Relaxed structures: Pb2BiI

In Pb2BiI, a fraction x of the I atoms was replaced by Br. Every composition used one cell of 16 atoms with 4 of these sites, and the atoms and the lattice relaxed.

Pb8Bi4I3Br (R-3m), relaxed in PBEsol (VASP):
{"group": "R-3m", "cell": {"a": 9.308, "c": 22.562}, "sites": [["Bi", "3b", 0, 0, 0.5], ["Bi", "9d", 0, 0.5, 0.5], ["Br", "3a", 0, 0, 0], ["I", "9e", 0, 0.5, 0], ["Pb", "6c", 0, 0, 0.2404], ["Pb", "18h", 0.0041, 0.502, 0.7586]]}

Pb4Bi2IBr (P2/m), relaxed in r2SCAN (VASP):
{"group": "P2/m", "cell": {"a": 8.109, "b": 4.692, "c": 8.123, "beta": 109.52}, "sites": [["Bi", "1a", 0, 0, 0], ["Bi", "1f", 0, 0.5, 0.5], ["Br", "1e", 0.5, 0.5, 0], ["I", "1g", 0.5, 0, 0.5], ["Pb", "2m", 0.224, 0, 0.7451], ["Pb", "2n", 0.2209, 0.5, 0.2365]]}

Pb4Bi2IBr (P2/m), relaxed in PBEsol (VASP):
{"group": "P2/m", "cell": {"a": 7.899, "b": 4.642, "c": 8.038, "beta": 109.87}, "sites": [["Bi", "1a", 0, 0, 0], ["Bi", "1f", 0, 0.5, 0.5], ["Br", "1e", 0.5, 0.5, 0], ["I", "1g", 0.5, 0, 0.5], ["Pb", "2m", 0.2289, 0, 0.7473], ["Pb", "2n", 0.2259, 0.5, 0.2378]]}

Pb8Bi4IBr3 (R-3m), relaxed in PBEsol (VASP):
{"group": "R-3m", "cell": {"a": 9.259, "c": 21.99}, "sites": [["Bi", "3b", 0, 0, 0.5], ["Bi", "9d", 0, 0.5, 0.5], ["Br", "9e", 0, 0.5, 0], ["I", "3a", 0, 0, 0], ["Pb", "6c", 0, 0, 0.2446], ["Pb", "18h", 0.0043, 0.5021, 0.2436]]}

Pb2BiBr (R-3m), relaxed in r2SCAN (VASP):
{"group": "R-3m", "cell": {"a": 4.668, "c": 22.238}, "sites": [["Bi", "3a", 0, 0, 0], ["Br", "3b", 0, 0, 0.5], ["Pb", "6c", 0, 0, 0.2564]]}

Pb2BiBr (R-3m), relaxed in PBEsol (VASP):
{"group": "R-3m", "cell": {"a": 4.618, "c": 21.653}, "sites": [["Bi", "3a", 0, 0, 0], ["Br", "3b", 0, 0, 0.5], ["Pb", "6c", 0, 0, 0.2547]]}
